Relaxed structures from a DFT study of O2 adsorbed on bare W(110)

They can include metastable forms and reference structures, such as a clean host or a free molecule. Learned potentials proposed many of the starting structures, and made any amorphous part.

A slab (O2W64), relaxed in r2SCAN+rVV10 with the first 32 atoms held:
66
Lattice="10.9511 0 0 -3.6504 10.3248 0 0 0 24" pbc="T T F"
W 0.913 1.291 5
W 3.65 1.291 5
W 6.388 1.291 5
W 9.126 1.291 5
W 0 3.872 5
W 2.738 3.872 5
W 5.476 3.872 5
W 8.213 3.872 5
W -0.913 6.453 5
W 1.825 6.453 5
W 4.563 6.453 5
W 7.301 6.453 5
W -1.825 9.034 5
W 0.913 9.034 5
W 3.65 9.034 5
W 6.388 9.034 5
W 0 0 7.235
W 2.738 0 7.235
W 5.476 0 7.235
W 8.213 0 7.235
W -0.913 2.581 7.235
W 1.825 2.581 7.235
W 4.563 2.581 7.235
W 7.301 2.581 7.235
W -1.825 5.162 7.235
W 0.913 5.162 7.235
W 3.65 5.162 7.235
W 6.388 5.162 7.235
W -2.738 7.744 7.235
W 0 7.744 7.235
W 2.738 7.744 7.235
W 5.476 7.744 7.235
W 0.917 1.289 9.483
W 3.652 1.288 9.477
W 6.389 1.285 9.476
W 9.13 1.287 9.482
W 0.009 3.862 9.469
W 2.741 3.867 9.481
W 5.478 3.865 9.476
W 8.221 3.869 9.475
W 1.833 6.449 9.503
W -0.903 6.451 9.482
W 4.566 6.457 9.494
W 7.302 6.459 9.478
W -1.829 9.035 9.469
W 0.911 9.034 9.477
W 3.662 9.033 9.472
W 6.395 9.032 9.469
W 5.479 0.001 11.624
W -0.882 2.576 11.634
W 1.842 2.595 11.639
W 4.574 2.579 11.647
W 7.318 2.562 11.643
W 6.475 5.103 11.627
W -1.811 5.153 11.623
W 8.199 7.73 11.632
W -0.908 10.322 11.639
W 4.566 10.313 11.62
W 7.304 10.308 11.64
W 3.755 5.109 11.684
W 0.934 5.164 11.698
W 5.459 7.722 11.703
W -0.05 7.779 11.656
W 2.698 7.779 11.714
O 1.262 6.81 12.857
O 4.052 6.752 12.862

A slab (O2W64), relaxed in r2SCAN+rVV10 with the first 32 atoms held:
66
Lattice="10.9511 0 0 -3.6504 10.3248 0 0 0 24" pbc="T T F"
W 0.913 1.291 5
W 3.65 1.291 5
W 6.388 1.291 5
W 9.126 1.291 5
W 0 3.872 5
W 2.738 3.872 5
W 5.476 3.872 5
W 8.213 3.872 5
W -0.913 6.453 5
W 1.825 6.453 5
W 4.563 6.453 5
W 7.301 6.453 5
W -1.825 9.034 5
W 0.913 9.034 5
W 3.65 9.034 5
W 6.388 9.034 5
W 0 0 7.235
W 2.738 0 7.235
W 5.476 0 7.235
W 8.213 0 7.235
W -0.913 2.581 7.235
W 1.825 2.581 7.235
W 4.563 2.581 7.235
W 7.301 2.581 7.235
W -1.825 5.162 7.235
W 0.913 5.162 7.235
W 3.65 5.162 7.235
W 6.388 5.162 7.235
W -2.738 7.744 7.235
W 0 7.744 7.235
W 2.738 7.744 7.235
W 5.476 7.744 7.235
W 0.917 1.287 9.475
W 3.657 1.28 9.469
W 6.388 1.285 9.48
W 9.126 1.284 9.476
W -0.002 3.877 9.479
W 2.744 3.869 9.482
W 5.48 3.867 9.503
W 8.213 3.875 9.495
W -0.908 6.45 9.469
W 1.819 6.454 9.469
W 4.559 6.452 9.477
W 7.309 6.451 9.472
W -1.824 9.03 9.482
W 0.914 9.032 9.483
W 3.65 9.031 9.477
W 6.387 9.028 9.476
W 5.487 0.012 11.639
W -0.83 2.52 11.628
W 1.833 2.571 11.623
W 0.893 5.148 11.633
W -0.002 7.725 11.64
W 2.737 7.739 11.639
W 5.474 7.743 11.624
W 8.211 7.73 11.62
W -3.638 10.305 11.643
W -0.887 10.318 11.634
W 4.569 10.321 11.647
W 7.398 2.526 11.683
W 4.58 2.582 11.698
W 9.103 5.139 11.704
W 3.595 5.197 11.655
W 6.344 5.196 11.714
O 4.908 4.228 12.855
O 7.697 4.167 12.862

A slab (O2W64), relaxed in rev-vdW-DF2 with the first 32 atoms held:
66
Lattice="10.9873 0 0 -3.6624 10.3589 0 0 0 24.0792" pbc="T T F"
W 0.916 1.295 5.016
W 3.662 1.295 5.016
W 6.409 1.295 5.016
W 9.156 1.295 5.016
W 0 3.885 5.016
W 2.747 3.885 5.016
W 5.494 3.885 5.016
W 8.24 3.885 5.016
W -0.916 6.474 5.016
W 1.831 6.474 5.016
W 4.578 6.474 5.016
W 7.325 6.474 5.016
W -1.831 9.064 5.016
W 0.916 9.064 5.016
W 3.662 9.064 5.016
W 6.409 9.064 5.016
W 0 0 7.259
W 2.747 0 7.259
W 5.494 0 7.259
W 8.24 0 7.259
W -0.916 2.59 7.259
W 1.831 2.59 7.259
W 4.578 2.59 7.259
W 7.325 2.59 7.259
W -1.831 5.179 7.259
W 0.916 5.179 7.259
W 3.662 5.179 7.259
W 6.409 5.179 7.259
W -2.747 7.77 7.259
W 0 7.77 7.259
W 2.747 7.77 7.259
W 5.494 7.77 7.259
W 0.916 1.295 9.509
W 3.665 1.292 9.502
W 6.404 1.3 9.504
W 9.156 1.294 9.51
W 0 3.885 9.51
W 2.753 3.879 9.504
W 5.492 3.888 9.502
W 8.24 3.885 9.509
W -0.923 6.478 9.504
W 1.828 6.47 9.495
W 4.553 6.492 9.521
W 7.321 6.475 9.501
W 0.941 9.046 9.521
W -1.828 9.063 9.502
W 3.666 9.068 9.495
W 6.416 9.061 9.504
W 8.253 0.018 11.645
W 0.903 5.161 11.645
W 0.009 0 11.672
W 5.491 0.024 11.657
W -0.916 2.59 11.678
W 1.834 2.582 11.672
W 4.578 2.59 11.672
W 7.322 2.598 11.672
W 3.665 5.156 11.657
W 6.407 5.181 11.67
W 9.147 5.18 11.672
W -2.747 7.769 11.672
W -0.023 7.764 11.657
W 5.517 7.775 11.657
W -0.914 10.357 11.67
W 2.747 7.769 11.932
O 2.747 7.769 13.767
O 2.748 7.77 15.049

A slab (O2W64), relaxed in vdW-DF2 with the first 32 atoms held:
66
Lattice="11.2424 0 0 -3.7475 10.5994 0 0 0 24.6384" pbc="T T F"
W 0.937 1.325 5.133
W 3.747 1.325 5.133
W 6.558 1.325 5.133
W 9.369 1.325 5.133
W 0 3.975 5.133
W 2.811 3.975 5.133
W 5.622 3.975 5.133
W 8.431 3.975 5.133
W -0.937 6.625 5.133
W 1.873 6.625 5.133
W 4.684 6.625 5.133
W 7.495 6.625 5.133
W -1.874 9.274 5.133
W 0.937 9.274 5.133
W 3.747 9.274 5.133
W 6.558 9.274 5.133
W 0 0 7.427
W 2.811 0 7.427
W 5.622 0 7.427
W 8.431 0 7.427
W -0.937 2.65 7.427
W 1.873 2.65 7.427
W 4.684 2.65 7.427
W 7.495 2.65 7.427
W -1.874 5.299 7.427
W 0.937 5.299 7.427
W 3.747 5.299 7.427
W 6.558 5.299 7.427
W -2.811 7.95 7.427
W 0 7.95 7.427
W 2.811 7.95 7.427
W 5.622 7.95 7.427
W 0.937 1.325 9.734
W 3.749 1.322 9.725
W 6.551 1.331 9.728
W 9.369 1.325 9.735
W 0 3.974 9.735
W 2.817 3.968 9.728
W 5.619 3.978 9.725
W 8.432 3.975 9.734
W -0.945 6.629 9.727
W 1.87 6.62 9.718
W 4.654 6.646 9.748
W 7.491 6.625 9.725
W -1.87 9.274 9.725
W 0.967 9.253 9.748
W 3.751 9.279 9.718
W 6.566 9.27 9.728
W 0.01 0 11.948
W 5.62 0.027 11.931
W 8.446 0.02 11.917
W 1.877 2.641 11.948
W 4.684 2.65 11.947
W 7.492 2.659 11.948
W 0.923 5.28 11.917
W 3.749 5.272 11.93
W 6.556 5.301 11.944
W 9.359 5.3 11.947
W -2.811 7.949 11.947
W -0.026 7.942 11.93
W 5.647 7.957 11.931
W -0.935 10.598 11.944
W -0.937 2.65 11.955
W 2.811 7.95 12.248
O 2.811 7.95 14.106
O 2.812 7.95 15.426

A slab (O2W64), relaxed in RPBE with the first 32 atoms held:
66
Lattice="11.0749 0 0 -3.6916 10.4415 0 0 0 24.2712" pbc="T T F"
W 0.923 1.306 5.057
W 3.691 1.306 5.057
W 6.46 1.306 5.057
W 9.229 1.306 5.057
W 0 3.916 5.057
W 2.769 3.916 5.057
W 5.538 3.916 5.057
W 8.306 3.916 5.057
W -0.923 6.526 5.057
W 1.846 6.526 5.057
W 4.615 6.526 5.057
W 7.383 6.526 5.057
W -1.846 9.136 5.057
W 0.923 9.136 5.057
W 3.691 9.136 5.057
W 6.46 9.136 5.057
W 0 0 7.317
W 2.769 0 7.317
W 5.538 0 7.317
W 8.306 0 7.317
W -0.923 2.61 7.317
W 1.846 2.61 7.317
W 4.615 2.61 7.317
W 7.384 2.61 7.317
W -1.846 5.22 7.317
W 0.923 5.22 7.317
W 3.691 5.22 7.317
W 6.46 5.22 7.317
W -2.769 7.831 7.317
W 0 7.831 7.317
W 2.769 7.831 7.317
W 5.538 7.831 7.317
W 0.923 1.305 9.588
W 3.694 1.302 9.58
W 6.455 1.31 9.582
W 9.229 1.306 9.589
W 0 3.915 9.589
W 2.775 3.91 9.582
W 5.535 3.918 9.58
W 8.306 3.916 9.588
W -0.93 6.53 9.581
W 1.843 6.521 9.574
W 4.588 6.545 9.601
W 7.38 6.527 9.58
W -1.842 9.135 9.58
W 0.95 9.117 9.601
W 3.695 9.141 9.574
W 6.467 9.133 9.582
W 5.535 0.025 11.749
W 8.319 0.019 11.735
W 0.91 5.202 11.735
W 3.694 5.195 11.749
W -0.025 7.825 11.749
W 5.562 7.837 11.749
W 0.009 0 11.764
W -0.923 2.61 11.77
W 1.849 2.602 11.764
W 4.615 2.61 11.764
W 7.38 2.619 11.764
W 6.459 5.222 11.761
W 9.22 5.221 11.764
W -2.769 7.831 11.763
W -0.921 10.44 11.761
W 2.769 7.831 12.051
O 2.769 7.831 13.893
O 2.77 7.831 15.182

A slab (O2W64), relaxed in rev-vdW-DF2 with the first 32 atoms held:
66
Lattice="10.9873 0 0 -3.6624 10.3589 0 0 0 24.0792" pbc="T T F"
W 0.916 1.295 5.016
W 3.662 1.295 5.016
W 6.409 1.295 5.016
W 9.156 1.295 5.016
W 0 3.885 5.016
W 2.747 3.885 5.016
W 5.494 3.885 5.016
W 8.24 3.885 5.016
W -0.916 6.474 5.016
W 1.831 6.474 5.016
W 4.578 6.474 5.016
W 7.325 6.474 5.016
W -1.831 9.064 5.016
W 0.916 9.064 5.016
W 3.662 9.064 5.016
W 6.409 9.064 5.016
W 0 0 7.259
W 2.747 0 7.259
W 5.494 0 7.259
W 8.24 0 7.259
W -0.916 2.59 7.259
W 1.831 2.59 7.259
W 4.578 2.59 7.259
W 7.325 2.59 7.259
W -1.831 5.179 7.259
W 0.916 5.179 7.259
W 3.662 5.179 7.259
W 6.409 5.179 7.259
W -2.747 7.77 7.259
W 0 7.77 7.259
W 2.747 7.77 7.259
W 5.494 7.77 7.259
W 0.92 1.293 9.511
W 3.665 1.292 9.505
W 6.411 1.288 9.504
W 9.16 1.291 9.51
W 0.011 3.875 9.496
W 2.751 3.88 9.509
W 5.495 3.878 9.504
W 8.249 3.883 9.502
W -0.906 6.472 9.509
W 1.839 6.47 9.53
W 4.58 6.478 9.523
W 7.326 6.48 9.506
W -1.835 9.065 9.496
W 0.915 9.065 9.504
W 3.674 9.062 9.499
W 6.417 9.06 9.497
W 5.498 0.001 11.658
W -0.884 2.585 11.666
W 1.85 2.603 11.673
W 4.591 2.586 11.681
W 7.346 2.568 11.676
W 3.775 5.126 11.72
W 6.502 5.117 11.659
W -1.812 5.168 11.658
W 0.947 5.179 11.728
W 5.481 7.741 11.734
W -0.058 7.809 11.683
W 2.703 7.803 11.743
W 8.224 7.755 11.666
W 4.58 10.345 11.654
W 7.327 10.339 11.671
W -0.914 10.357 11.671
O 1.253 6.839 12.896
O 4.059 6.785 12.904

A slab (O2W64), relaxed in vdW-DF2 with the first 32 atoms held:
66
Lattice="11.2424 0 0 -3.7475 10.5994 0 0 0 24.6384" pbc="T T F"
W 0.937 1.325 5.133
W 3.747 1.325 5.133
W 6.558 1.325 5.133
W 9.369 1.325 5.133
W 0 3.975 5.133
W 2.811 3.975 5.133
W 5.622 3.975 5.133
W 8.431 3.975 5.133
W -0.937 6.625 5.133
W 1.873 6.625 5.133
W 4.684 6.625 5.133
W 7.495 6.625 5.133
W -1.874 9.274 5.133
W 0.937 9.274 5.133
W 3.747 9.274 5.133
W 6.558 9.274 5.133
W 0 0 7.427
W 2.811 0 7.427
W 5.622 0 7.427
W 8.431 0 7.427
W -0.937 2.65 7.427
W 1.873 2.65 7.427
W 4.684 2.65 7.427
W 7.495 2.65 7.427
W -1.874 5.299 7.427
W 0.937 5.299 7.427
W 3.747 5.299 7.427
W 6.558 5.299 7.427
W -2.811 7.95 7.427
W 0 7.95 7.427
W 2.811 7.95 7.427
W 5.622 7.95 7.427
W 0.942 1.323 9.735
W 3.75 1.322 9.73
W 6.559 1.319 9.728
W 9.373 1.321 9.734
W 0.012 3.963 9.72
W 2.816 3.971 9.735
W 5.623 3.967 9.726
W 8.441 3.972 9.725
W -0.927 6.624 9.735
W 4.687 6.628 9.749
W 7.495 6.632 9.73
W -1.878 9.276 9.718
W 0.934 9.276 9.728
W 3.759 9.273 9.724
W 6.566 9.271 9.721
W 1.882 6.622 9.757
W 5.627 0.002 11.934
W -0.906 2.642 11.941
W 6.66 5.23 11.933
W -1.854 5.285 11.93
W 8.409 7.935 11.942
W -0.936 10.597 11.947
W 4.69 10.585 11.927
W 7.498 10.579 11.946
W 4.693 2.649 11.958
W 7.515 2.626 11.951
W 1.889 2.667 11.95
W 3.875 5.235 12.001
W 0.967 5.288 12.004
W 5.608 7.927 12.012
W -0.078 8.004 11.961
W 2.755 8.005 12.02
O 1.261 6.997 13.175
O 4.138 6.95 13.185

A slab (O2W64), relaxed in RPBE with the first 32 atoms held:
66
Lattice="11.0749 0 0 -3.6916 10.4415 0 0 0 24.2712" pbc="T T F"
W 0.923 1.306 5.057
W 3.691 1.306 5.057
W 6.46 1.306 5.057
W 9.229 1.306 5.057
W 0 3.916 5.057
W 2.769 3.916 5.057
W 5.538 3.916 5.057
W 8.306 3.916 5.057
W -0.923 6.526 5.057
W 1.846 6.526 5.057
W 4.615 6.526 5.057
W 7.383 6.526 5.057
W -1.846 9.136 5.057
W 0.923 9.136 5.057
W 3.691 9.136 5.057
W 6.46 9.136 5.057
W 0 0 7.317
W 2.769 0 7.317
W 5.538 0 7.317
W 8.306 0 7.317
W -0.923 2.61 7.317
W 1.846 2.61 7.317
W 4.615 2.61 7.317
W 7.384 2.61 7.317
W -1.846 5.22 7.317
W 0.923 5.22 7.317
W 3.691 5.22 7.317
W 6.46 5.22 7.317
W -2.769 7.831 7.317
W 0 7.831 7.317
W 2.769 7.831 7.317
W 5.538 7.831 7.317
W 0.927 1.304 9.589
W 3.694 1.302 9.583
W 6.461 1.299 9.582
W 9.232 1.302 9.588
W 0.01 3.905 9.575
W 2.772 3.912 9.588
W 5.538 3.909 9.582
W 8.314 3.913 9.581
W -0.914 6.523 9.588
W 1.853 6.522 9.611
W 4.617 6.53 9.603
W 7.384 6.533 9.585
W -1.849 9.137 9.575
W 0.923 9.136 9.584
W 3.703 9.134 9.579
W 6.467 9.133 9.575
W 5.541 0.002 11.75
W -1.832 5.209 11.749
W 4.616 10.429 11.745
W -0.892 2.606 11.758
W 1.863 2.627 11.764
W 4.626 2.61 11.772
W 7.402 2.59 11.768
W 0.947 5.224 11.823
W 3.802 5.17 11.814
W 6.551 5.158 11.752
W 5.521 7.804 11.829
W 8.29 7.816 11.757
W -0.054 7.869 11.78
W 2.726 7.862 11.843
W -0.92 10.439 11.762
W 7.385 10.422 11.763
O 4.091 6.841 13.016
O 1.256 6.894 13.009
